Relaxed point defects in Zn2SnSiP4 (I-4)

Each is one defect in a periodic cell, named by the atoms that it adds and removes. Nearby atoms may have rearranged, and its site needn't be the most stable one. Unless it was free, the lattice is the bulk crystal's, which may come from another functional.

Sn in place of one Si atom (P24Si5Sn7Zn12, charge +2), loosely relaxed in r2SCAN:
48
Lattice="2.756 -8.2679 -5.4499 2.756 8.2679 -5.4499 8.2679 -2.756 5.4499" pbc="T T T"
Zn 5.512 -0.002 -10.892
Zn 5.292 -2.549 -8.419
Si 8.237 -0.051 -8.093
P 4.02 4.15 -6.95
P 3.97 -1.427 -6.897
P 9.52 -1.447 -6.878
P 6.984 1.376 -6.909
P 7.534 -4.634 -6.409
Sn 5.49 -0.047 -5.539
Sn 11.027 -0.024 -5.466
Sn 5.473 -5.625 -5.338
Zn 8.36 -2.712 -5.314
P 7.115 4.225 -4.269
P 3.911 1.334 -4.239
P 4.133 -4.011 -3.999
P 6.837 -1.489 -4.025
P 12.426 -1.487 -3.991
P 9.607 1.505 -4.035
P 4.16 6.979 -4.002
P 6.853 -7.082 -3.873
P 9.7 -3.975 -3.885
Sn 5.536 2.764 -3.162
Zn 8.48 -0.246 -2.996
Zn 2.699 -0.036 -2.754
Zn 2.758 -5.504 -2.743
Zn 8.306 -5.541 -2.741
Si 5.516 -2.762 -2.724
Si 11.068 -2.717 -2.677
Si 10.996 2.75 -2.743
P 6.829 -4.136 -1.529
P 4.287 -1.291 -1.529
P 1.275 1.35 -1.461
P 9.763 4.152 -1.475
P 9.769 -6.893 -1.45
P 9.765 -1.366 -1.448
P 6.238 1.887 -0.949
Zn 5.585 -5.523 -0.134
Sn 2.768 -2.669 -0.133
Zn 10.994 0.072 -0.105
Zn 10.997 -5.546 0.024
Sn 8.26 -2.764 -0.015
Zn 5.418 -0.073 0.116
Sn 8.315 2.859 0.08
P 9.616 -4.277 1.434
P 6.927 -1.242 1.447
P 9.671 1.226 1.445
Zn 5.552 -2.704 2.726
Si 8.281 0.002 2.75

Sn in place of one Si atom (P24Si5Sn7Zn12, charge -2), relaxed in r2SCAN:
48
Lattice="2.756 -8.2679 -5.4499 2.756 8.2679 -5.4499 8.2679 -2.756 5.4499" pbc="T T T"
Zn 5.519 -0.005 -10.889
Zn 5.516 -2.75 -8.171
Zn 5.445 2.694 -8.178
Si 8.29 0.004 -8.125
P 3.991 4.15 -6.964
P 4.005 -1.473 -6.876
P 6.993 1.386 -6.899
P 6.951 -3.989 -6.762
P 9.623 -1.243 -6.804
Sn 5.514 -0.064 -5.491
Sn 5.475 -5.519 -5.448
Zn 8.354 -2.641 -5.414
P 4.015 1.365 -4.14
P 7.041 4.166 -4.115
P 6.864 -7.018 -4.006
P 4.072 -4.07 -3.973
P 9.655 -4.012 -4.011
P 12.415 -1.616 -3.961
P 6.87 -1.505 -3.972
P 4.128 7.031 -3.968
P 9.419 1.56 -3.893
Zn 8.271 -5.511 -2.822
Zn 2.682 -0.068 -2.782
Si 5.473 -2.776 -2.738
Si 11.072 -2.836 -2.716
Zn 8.245 -0.058 -2.677
Sn 5.55 2.741 -2.726
Si 10.92 2.755 -2.737
P 9.849 -6.81 -1.681
P 6.77 -4.162 -1.524
P 9.781 -1.433 -1.509
P 4.244 -1.339 -1.506
P 1.248 1.358 -1.49
P 9.753 4.163 -1.428
P 6.871 1.229 -1.256
Zn 5.519 -5.499 -0.054
Zn 11.04 -0.015 -0.11
Zn 10.994 -5.592 -0.014
Sn 8.255 -2.778 -0.032
Sn 2.733 -2.703 -0.034
Zn 5.48 -0.069 0.082
Sn 8.333 2.741 0.075
Sn 8.44 -8.02 0.18
P 9.589 -4.339 1.405
P 9.776 1.218 1.418
P 6.921 -1.291 1.472
Si 8.305 0.043 2.658
Zn 5.517 -2.668 2.812

Sn in place of one Si atom (P24Si5Sn7Zn12, charge +1, atomic moments summing to 0.5 μB), loosely relaxed in r2SCAN:
48
Lattice="2.756 -8.2679 -5.4499 2.756 8.2679 -5.4499 8.2679 -2.756 5.4499" pbc="T T T"
Zn 5.497 -0.034 -10.855
Zn 5.385 -2.642 -8.312
Zn 5.49 2.765 -8.169
Si 8.24 -0.025 -8.1
P 3.996 -1.436 -6.913
P 9.511 -1.422 -6.869
P 6.977 1.38 -6.896
P 3.994 4.161 -6.933
P 7.417 -4.579 -6.474
Sn 5.513 -0.078 -5.526
Sn 11.025 -0.013 -5.451
Sn 5.408 -5.559 -5.377
Zn 8.383 -2.759 -5.313
P 3.927 1.311 -4.255
P 7.111 4.232 -4.264
P 9.79 -4.076 -3.986
P 4.089 -3.986 -3.962
P 6.879 -1.501 -4.004
P 12.42 -1.49 -3.981
P 9.614 1.528 -4.021
P 4.156 6.97 -3.972
P 6.815 -7.028 -3.895
Sn 5.53 2.756 -3.165
Zn 8.451 -0.168 -2.922
Zn 8.332 -5.524 -2.77
Zn 2.697 -0.021 -2.75
Si 5.512 -2.755 -2.722
Si 11.058 -2.77 -2.721
P 6.835 -4.132 -1.536
P 9.768 -1.401 -1.482
P 4.283 -1.284 -1.526
P 9.771 4.188 -1.484
P 9.776 -6.899 -1.448
P 1.243 1.31 -1.43
P 6.163 1.969 -0.952
Zn 5.591 -5.512 -0.131
Sn 2.763 -2.659 -0.124
Zn 10.979 0.029 -0.108
Zn 10.999 -5.522 0.011
Sn 8.246 -2.74 -0.018
Sn 8.409 2.648 -0.049
Zn 5.392 -0.01 0.095
P 9.618 -4.256 1.418
P 6.911 -1.194 1.425
P 9.773 1.168 1.55
Si 8.245 -5.476 2.71
Zn 5.55 -2.671 2.724
Si 8.299 -0.015 2.766

Sn in place of one Si atom (P64Si15Sn17Zn32), relaxed in r2SCAN:
128
Lattice="0 -11.0239 -10.8998 -11.0239 0 -10.8998 11.0239 0 -10.8998" pbc="T T T"
P 1.498 -9.643 -28.711
P -1.518 -9.636 -25.921
P 1.521 -6.892 -25.922
P 4.12 -9.52 -25.805
Zn 8.269 -11.022 -24.518
Sn 0.001 -8.264 -24.52
P -4.244 -9.644 -23.251
P 6.769 -9.645 -23.256
P 4.247 -6.882 -23.252
P 1.262 -4.142 -23.243
P 1.386 -9.78 -23.128
P -1.383 -6.749 -23.127
Zn -5.507 -11.018 -21.805
Zn 5.514 -11.019 -21.803
Sn -2.797 -8.253 -21.751
Sn 2.799 -8.273 -21.752
Zn 0.004 -5.472 -21.75
Sn -2.753 -2.756 -21.798
P -6.876 -9.761 -20.351
P 9.658 -9.762 -20.354
P -1.37 -9.76 -20.342
P 4.173 -9.773 -20.315
P -4.171 -6.753 -20.314
P 1.373 -6.767 -20.34
P 6.877 -6.764 -20.348
P 4.149 -4.25 -20.344
P -1.376 -4.233 -20.318
P 1.369 -1.256 -20.35
Si -8.265 -11.021 -19.084
Si -2.755 -11.02 -19.071
Zn -5.512 -8.272 -19.067
Zn 0.003 -8.266 -19.063
Zn 5.515 -8.256 -19.065
Si -2.76 -5.505 -19.062
Si 2.76 -5.508 -19.072
Zn -5.51 -2.754 -19.07
Zn 0.009 -2.754 -19.071
P -4.015 -9.638 -17.8
P 1.502 -9.64 -17.796
P 6.997 -9.647 -17.832
P -6.993 -6.882 -17.833
P -1.495 -6.891 -17.798
P 4.019 -6.889 -17.798
P 9.531 -6.883 -17.812
P -4.016 -4.122 -17.793
P 1.501 -4.124 -17.801
P 7.015 -4.124 -17.803
P -1.505 -1.403 -17.834
P 4.016 -1.378 -17.805
Zn -8.229 -8.27 -16.405
Zn 8.233 -8.257 -16.406
Zn -2.752 -2.752 -16.353
Zn 2.757 -2.75 -16.351
Sn -0.009 -0.032 -16.391
Sn 5.518 -11.017 -16.348
Zn -2.756 -8.264 -16.349
Zn 2.76 -8.264 -16.348
Sn -5.516 -5.51 -16.348
Sn 0.001 -5.505 -16.345
Sn 5.514 -5.502 -16.346
P -1.388 -9.522 -14.895
P 4.127 -9.522 -14.894
P -4.125 -7.006 -14.896
P 1.39 -7.004 -14.896
P 6.907 -7.007 -14.907
P -6.891 -3.994 -14.902
P -1.387 -4.005 -14.894
P 4.125 -4.004 -14.895
P 9.639 -4.017 -14.898
P -4.128 -1.505 -14.9
P 1.388 -1.486 -14.902
P 6.902 -1.497 -14.895
Si -5.517 -8.263 -13.628
Si 0.001 -8.264 -13.627
Si 5.52 -8.265 -13.629
Zn -8.237 -5.47 -13.619
Zn -2.756 -5.508 -13.62
Zn 2.758 -5.506 -13.619
Zn 8.23 -5.48 -13.622
Si -11.021 -2.76 -13.624
Si -5.51 -2.751 -13.632
Si 5.513 -2.751 -13.622
Si 0 -2.744 -13.627
Zn -8.265 0.001 -13.619
Zn -2.783 -0.033 -13.618
Zn 2.796 -0.025 -13.625
P 1.261 -9.648 -12.356
P -1.258 -6.881 -12.355
P 4.259 -6.882 -12.358
P -4.255 -4.135 -12.357
P 1.259 -4.129 -12.358
P 6.759 -4.126 -12.351
P -6.764 -1.371 -12.354
P 9.768 -1.374 -12.355
P -1.256 -1.364 -12.345
P 4.268 -1.379 -12.35
Zn 0.002 -11.022 -10.906
Sn -2.758 -8.263 -10.9
Sn 2.759 -8.263 -10.903
Zn -5.512 -5.508 -10.905
Zn 0.001 -5.504 -10.907
Zn 5.512 -5.509 -10.903
Sn -8.261 -2.752 -10.897
Sn -2.76 -2.751 -10.901
Sn 2.754 -2.748 -10.899
Zn 0 -0.033 -10.851
P 1.368 -6.764 -9.456
P -1.368 -4.246 -9.453
P 4.149 -4.246 -9.457
P 6.877 -1.258 -9.456
P -4.143 -1.251 -9.446
P 1.378 -1.27 -9.417
Zn 0.002 -8.264 -8.175
Si -2.755 -5.505 -8.183
Si 2.759 -5.503 -8.192
Zn -5.508 -2.751 -8.168
Zn -0.007 -2.752 -8.172
Si 2.764 0 -8.163
Si 8.267 -0.002 -8.192
P 1.507 -4.103 -6.934
P -1.496 -1.38 -6.902
P 4.023 -1.382 -6.894
Sn 0.012 -5.471 -5.489
Zn 2.754 -2.752 -5.455
Zn -2.752 -2.753 -5.448
Sn -5.51 0.001 -5.446
Sn 0.002 0.001 -5.443
P 1.39 -1.5 -3.994
